Relaxed structures from a DFT study of SiI3 adsorbed on Si/Ti-terminated C54-TiSi2(131) (axes a < b < c)

They can include metastable forms and reference structures, such as a clean host or a free molecule. Learned potentials proposed many of the starting structures, and made any amorphous part.

A slab (I3Si49Ti24), relaxed in rev-vdW-DF2 with the first 36 atoms held:
76
Lattice="11.2998 0 0 -0.3276 9.7828 0 0 0 25" pbc="T T F"
Ti 2.534 0.134 6.02
Si -0.004 1.211 6
Si 8.731 2.317 6.04
Ti 6.192 3.394 6.02
Si 3.653 4.472 6
Si 1.088 5.578 6.04
Ti 9.849 6.655 6.02
Si 7.311 7.733 6
Si 4.746 8.839 6.04
Si 6.667 0.95 6.575
Si 4.103 2.057 6.615
Ti 1.564 3.134 6.596
Si 10.325 4.211 6.575
Si 7.76 5.317 6.615
Ti 5.221 6.395 6.596
Si 2.682 7.472 6.575
Si 0.117 8.578 6.615
Ti 8.879 9.656 6.596
Si 4.083 0.167 8.302
Si 1.518 1.274 8.342
Ti 10.279 2.351 8.322
Si 7.74 3.428 8.302
Si 5.175 4.535 8.342
Ti 2.636 5.612 8.322
Si 0.098 6.689 8.302
Si 8.832 7.796 8.342
Ti 6.294 8.873 8.322
Si 8.189 1.013 8.918
Ti 5.651 2.09 8.898
Si 3.112 3.168 8.878
Si 0.547 4.274 8.918
Ti 9.308 5.351 8.898
Si 6.769 6.428 8.878
Si 4.204 7.535 8.918
Ti 1.666 8.612 8.898
Si 10.427 9.69 8.878
Ti 3.054 1.31 10.647
Si 0.522 2.405 10.608
Ti 6.719 4.581 10.645
Si 7.824 8.919 10.618
Si 5.59 0.246 10.686
Si 9.248 3.514 10.667
Si 4.169 5.649 10.662
Si 1.58 6.784 10.718
Ti 10.359 7.866 10.694
Si 10.827 5.41 11.134
Ti 9.735 1.048 11.16
Si 7.235 2.136 11.179
Si 4.648 3.216 11.177
Ti 5.75 7.565 11.208
Si 3.197 8.621 11.195
Si 0.957 0.021 11.259
Ti 2.066 4.324 11.278
Si 8.239 6.54 11.283
Ti 7.131 0.301 12.887
Si 4.63 1.398 12.927
Si 1.947 2.424 12.89
Ti 10.799 3.544 12.874
Si 8.357 4.549 12.857
Si 5.734 5.707 12.91
Si 0.628 7.937 12.969
Si 9.266 9.041 12.974
Ti 3.15 6.789 13.073
Si 4.724 8.767 13.337
Si 3.798 4.168 13.356
Ti 9.792 6.578 13.42
Si 11.183 1.066 13.464
Si 8.788 2.079 13.502
Ti 6.25 3.268 13.545
Si 0.884 5.572 13.461
Si 7.269 7.613 13.516
Ti 2.534 0.078 13.608
Si 2.384 4.766 15.112
I 3.687 6.889 15.895
I 2.546 0.774 16.144
I 6.102 3.445 16.148

A slab (I3Si49Ti24), relaxed in rev-vdW-DF2 with the first 36 atoms held:
76
Lattice="11.2998 0 0 -0.3276 9.7828 0 0 0 25" pbc="T T F"
Ti 2.534 0.134 6.02
Si -0.004 1.211 6
Si 8.731 2.317 6.04
Ti 6.192 3.394 6.02
Si 3.653 4.472 6
Si 1.088 5.578 6.04
Ti 9.849 6.655 6.02
Si 7.311 7.733 6
Si 4.746 8.839 6.04
Si 6.667 0.95 6.575
Si 4.103 2.057 6.615
Ti 1.564 3.134 6.596
Si 10.325 4.211 6.575
Si 7.76 5.317 6.615
Ti 5.221 6.395 6.596
Si 2.682 7.472 6.575
Si 0.117 8.578 6.615
Ti 8.879 9.656 6.596
Si 4.083 0.167 8.302
Si 1.518 1.274 8.342
Ti 10.279 2.351 8.322
Si 7.74 3.428 8.302
Si 5.175 4.535 8.342
Ti 2.636 5.612 8.322
Si 0.098 6.689 8.302
Si 8.832 7.796 8.342
Ti 6.294 8.873 8.322
Si 8.189 1.013 8.918
Ti 5.651 2.09 8.898
Si 3.112 3.168 8.878
Si 0.547 4.274 8.918
Ti 9.308 5.351 8.898
Si 6.769 6.428 8.878
Si 4.204 7.535 8.918
Ti 1.666 8.612 8.898
Si 10.427 9.69 8.878
Si 0.517 2.392 10.624
Si 4.175 5.653 10.623
Si 7.84 8.9 10.639
Si 5.604 0.254 10.683
Ti 3.041 1.338 10.652
Si 9.258 3.508 10.68
Ti 6.707 4.58 10.682
Si 1.606 6.782 10.686
Ti 10.368 7.851 10.677
Ti 9.751 1.032 11.178
Si 7.226 2.133 11.202
Ti 2.087 4.306 11.18
Si 10.885 5.402 11.181
Ti 5.748 7.548 11.229
Si 3.225 8.674 11.185
Si 0.955 0.004 11.295
Si 4.61 3.267 11.256
Si 8.278 6.505 11.278
Si 4.606 1.329 12.816
Ti 7.08 0.286 12.946
Ti 10.782 3.53 12.888
Si 8.338 4.502 12.9
Ti 3.145 6.788 12.883
Si 0.691 7.812 12.911
Si 1.971 2.483 12.958
Si 5.611 5.688 12.979
Si 9.296 9.014 12.987
Ti 9.862 6.513 13.444
Si 7.356 7.501 13.429
Si 4.698 8.656 13.437
Ti 2.555 0.021 13.545
Si -0.035 1.041 13.5
Si 8.817 2.021 13.51
Si 3.542 4.312 13.489
Si 1.101 5.355 13.52
Ti 6.211 3.221 13.553
Si 6.215 0.664 15.3
I 3.574 0.516 16.117
I 6.251 3.42 16.258
I 7.035 9.474 17.308

A slab (I3Si49Ti24), relaxed in rev-vdW-DF2 with the first 36 atoms held:
76
Lattice="11.2998 0 0 -0.3276 9.7828 0 0 0 25" pbc="T T F"
Ti 2.534 0.134 6.02
Si -0.004 1.211 6
Si 8.731 2.317 6.04
Ti 6.192 3.394 6.02
Si 3.653 4.472 6
Si 1.088 5.578 6.04
Ti 9.849 6.655 6.02
Si 7.311 7.733 6
Si 4.746 8.839 6.04
Si 6.667 0.95 6.575
Si 4.103 2.057 6.615
Ti 1.564 3.134 6.596
Si 10.325 4.211 6.575
Si 7.76 5.317 6.615
Ti 5.221 6.395 6.596
Si 2.682 7.472 6.575
Si 0.117 8.578 6.615
Ti 8.879 9.656 6.596
Si 4.083 0.167 8.302
Si 1.518 1.274 8.342
Ti 10.279 2.351 8.322
Si 7.74 3.428 8.302
Si 5.175 4.535 8.342
Ti 2.636 5.612 8.322
Si 0.098 6.689 8.302
Si 8.832 7.796 8.342
Ti 6.294 8.873 8.322
Si 8.189 1.013 8.918
Ti 5.651 2.09 8.898
Si 3.112 3.168 8.878
Si 0.547 4.274 8.918
Ti 9.308 5.351 8.898
Si 6.769 6.428 8.878
Si 4.204 7.535 8.918
Ti 1.666 8.612 8.898
Si 10.427 9.69 8.878
Si 5.641 0.213 10.6
Si 0.496 2.398 10.584
Si 4.182 5.66 10.63
Si 7.844 8.889 10.603
Ti 3.045 1.339 10.697
Si 9.246 3.517 10.686
Ti 6.7 4.576 10.674
Si 1.595 6.794 10.691
Ti 10.365 7.855 10.679
Ti 9.729 1.034 11.184
Si 7.224 2.128 11.193
Ti 2.08 4.317 11.219
Si 10.883 5.404 11.161
Si 8.302 6.47 11.195
Si 3.225 8.673 11.17
Si 0.937 0.01 11.286
Si 4.608 3.27 11.319
Ti 5.75 7.568 11.336
Si 4.785 1.22 12.809
Ti 7.163 0.215 12.881
Si 1.846 2.464 12.912
Ti 10.763 3.543 12.871
Si 8.327 4.526 12.922
Ti 3.111 6.825 12.878
Si 5.632 5.66 13.024
Si 0.692 7.858 12.956
Si 9.339 8.981 12.955
Ti 9.884 6.496 13.423
Si 7.438 7.394 13.413
Ti 2.549 0.105 13.502
Si 11.171 1.079 13.523
Si 8.744 2.075 13.479
Si 3.497 4.48 13.546
Si 1.037 5.411 13.493
Si 4.611 8.689 13.474
Ti 6.201 3.216 13.626
Si 3.725 2.382 14.553
I 6.519 8.936 15.596
I 6.603 3.576 16.249
I 2.829 0.758 16.352

A slab (I3Si49Ti24), relaxed in rev-vdW-DF2 with the first 36 atoms held:
76
Lattice="11.2998 0 0 -0.3276 9.7828 0 0 0 25" pbc="T T F"
Ti 2.534 0.134 6.02
Si -0.004 1.211 6
Si 8.731 2.317 6.04
Ti 6.192 3.394 6.02
Si 3.653 4.472 6
Si 1.088 5.578 6.04
Ti 9.849 6.655 6.02
Si 7.311 7.733 6
Si 4.746 8.839 6.04
Si 6.667 0.95 6.575
Si 4.103 2.057 6.615
Ti 1.564 3.134 6.596
Si 10.325 4.211 6.575
Si 7.76 5.317 6.615
Ti 5.221 6.395 6.596
Si 2.682 7.472 6.575
Si 0.117 8.578 6.615
Ti 8.879 9.656 6.596
Si 4.083 0.167 8.302
Si 1.518 1.274 8.342
Ti 10.279 2.351 8.322
Si 7.74 3.428 8.302
Si 5.175 4.535 8.342
Ti 2.636 5.612 8.322
Si 0.098 6.689 8.302
Si 8.832 7.796 8.342
Ti 6.294 8.873 8.322
Si 8.189 1.013 8.918
Ti 5.651 2.09 8.898
Si 3.112 3.168 8.878
Si 0.547 4.274 8.918
Ti 9.308 5.351 8.898
Si 6.769 6.428 8.878
Si 4.204 7.535 8.918
Ti 1.666 8.612 8.898
Si 10.427 9.69 8.878
Si 0.511 2.393 10.622
Si 4.185 5.657 10.619
Si 7.83 8.907 10.642
Si 5.596 0.265 10.698
Ti 3.046 1.346 10.677
Si 9.259 3.507 10.675
Ti 6.704 4.573 10.681
Si 1.601 6.777 10.678
Ti 10.371 7.853 10.668
Ti 9.739 1.033 11.184
Si 7.225 2.125 11.207
Ti 2.082 4.313 11.169
Si 10.883 5.402 11.17
Si 8.297 6.492 11.231
Si 3.21 8.67 11.16
Si 0.95 0.011 11.3
Si 4.612 3.269 11.257
Ti 5.743 7.566 11.314
Si 4.633 1.373 12.917
Si 1.955 2.503 12.948
Ti 10.778 3.542 12.88
Si 8.339 4.528 12.917
Ti 3.129 6.769 12.867
Si 0.698 7.813 12.895
Ti 7.117 0.255 12.953
Si 5.604 5.663 12.989
Si 9.337 9.003 12.97
Ti 9.89 6.5 13.434
Si 7.445 7.43 13.359
Si 4.541 8.737 13.356
Ti 2.515 0.049 13.53
Si 11.24 1.073 13.503
Si 8.775 2.079 13.48
Ti 6.213 3.258 13.53
Si 3.537 4.306 13.478
Si 1.118 5.335 13.527
I 6.404 9.282 15.833
I 2.773 0.703 16.26
I 5.935 3.403 16.321
Si 5.209 1.038 17.369
